Relaxed surfaces of Al8Si (I4/mmm)

Miller indices refer to the conventional cell with roughly a = 8.5 Å, c = 4.0 Å. A slab's termination, or an adsorbate's site, needn't be the most stable one. Unless it was free, the lattice is the bulk crystal's, which may come from another functional.

A (301) slab with Cl added as an adsorbate (32 Al, 1 Cl and 4 Si atoms), relaxed in RPBE with the first 18 atoms held:
37
Lattice="8.5573 0 0 4.2787 7.4349 0 0 0 20.9372" pbc="T T F"
Al 1.448 0.821 5.682
Al 7.109 0.821 5.682
Al 2.865 3.311 5.714
Al 5.692 3.311 5.714
Al 8.557 3.293 5.7
Al 4.279 5.776 5.674
Al 7.132 5.797 5.695
Al 9.983 5.797 5.695
Si 4.279 0.88 5.838
Al 2.846 1.66 8.049
Al 5.711 1.66 8.049
Al 8.557 1.641 8.057
Si 4.279 4.119 8.092
Al 7.121 4.123 8.06
Al 9.994 4.123 8.06
Al 5.696 6.598 8.058
Al 8.557 6.601 8.053
Al 11.418 6.598 8.058
Si 12.804 7.431 10.24
Al 2.852 0.014 10.328
Al 1.43 2.469 10.337
Al 4.281 2.475 10.332
Al 5.686 4.956 10.319
Al 11.394 4.964 10.33
Al 5.749 0.019 10.379
Al 7.129 2.416 10.391
Al 8.532 4.963 10.363
Al 1.332 0.834 12.614
Si 8.523 3.249 12.565
Al 4.211 5.868 12.643
Al 4.231 0.879 12.707
Al 2.797 3.341 12.712
Al 5.661 3.358 12.697
Al 7.092 5.78 12.696
Al 9.949 5.786 12.71
Al 7.072 0.89 13.277
Cl 7.128 0.968 15.464

A (301) slab with Cl added as an adsorbate (32 Al, 1 Cl and 4 Si atoms), relaxed in RPBE with the first 18 atoms held:
37
Lattice="8.5573 0 0 4.2787 7.4349 0 0 0 20.9372" pbc="T T F"
Al 1.448 0.821 5.682
Al 7.109 0.821 5.682
Al 2.865 3.311 5.714
Al 5.692 3.311 5.714
Al 8.557 3.293 5.7
Al 4.279 5.776 5.674
Al 7.132 5.797 5.695
Al 9.983 5.797 5.695
Si 4.279 0.88 5.838
Al 2.846 1.66 8.049
Al 5.711 1.66 8.049
Al 8.557 1.641 8.057
Si 4.279 4.119 8.092
Al 7.121 4.123 8.06
Al 9.994 4.123 8.06
Al 5.696 6.598 8.058
Al 8.557 6.601 8.053
Al 11.418 6.598 8.058
Al 2.831 0.009 10.307
Al 5.733 0.015 10.33
Si 8.535 0.004 10.272
Al 1.458 2.488 10.326
Al 4.295 2.494 10.314
Al 2.896 4.994 10.349
Al 5.706 4.962 10.339
Al 8.572 4.971 10.346
Al 7.099 2.447 10.431
Si 8.664 3.34 12.501
Al 1.365 0.831 12.648
Al 4.201 0.819 12.608
Al 2.885 3.331 12.705
Al 4.278 5.808 12.737
Al 7.105 5.76 12.692
Al 10.011 5.806 12.706
Al 7.147 0.847 12.872
Al 5.729 3.342 12.864
Cl 6.427 2.075 14.89

A (301) slab (32 Al and 4 Si atoms), relaxed in RPBE with the first 18 atoms held:
36
Lattice="8.5573 0 0 4.2787 7.4349 0 0 0 20.9372" pbc="T T F"
Al 1.448 0.821 5.682
Al 7.109 0.821 5.682
Al 2.865 3.311 5.714
Al 5.692 3.311 5.714
Al 8.557 3.293 5.7
Al 4.279 5.776 5.674
Al 7.132 5.797 5.695
Al 9.983 5.797 5.695
Si 4.279 0.88 5.838
Al 2.846 1.66 8.049
Al 5.711 1.66 8.049
Al 8.557 1.641 8.057
Si 4.279 4.119 8.092
Al 7.121 4.123 8.06
Al 9.994 4.123 8.06
Al 5.696 6.598 8.058
Al 8.557 6.601 8.053
Al 11.418 6.598 8.058
Al 2.851 0.002 10.338
Al 5.714 0 10.338
Al 1.441 2.448 10.348
Al 7.123 2.45 10.348
Al 4.285 2.46 10.335
Al 2.865 4.958 10.329
Al 5.703 4.956 10.326
Si 4.268 7.407 10.298
Al 8.562 4.942 10.357
Si 8.557 3.232 12.569
Al 1.417 0.807 12.689
Al 4.288 0.834 12.742
Al 7.144 0.812 12.709
Al 2.854 3.298 12.711
Al 5.721 3.3 12.721
Al 7.129 5.749 12.7
Al 10 5.743 12.7
Al 4.285 5.786 12.695
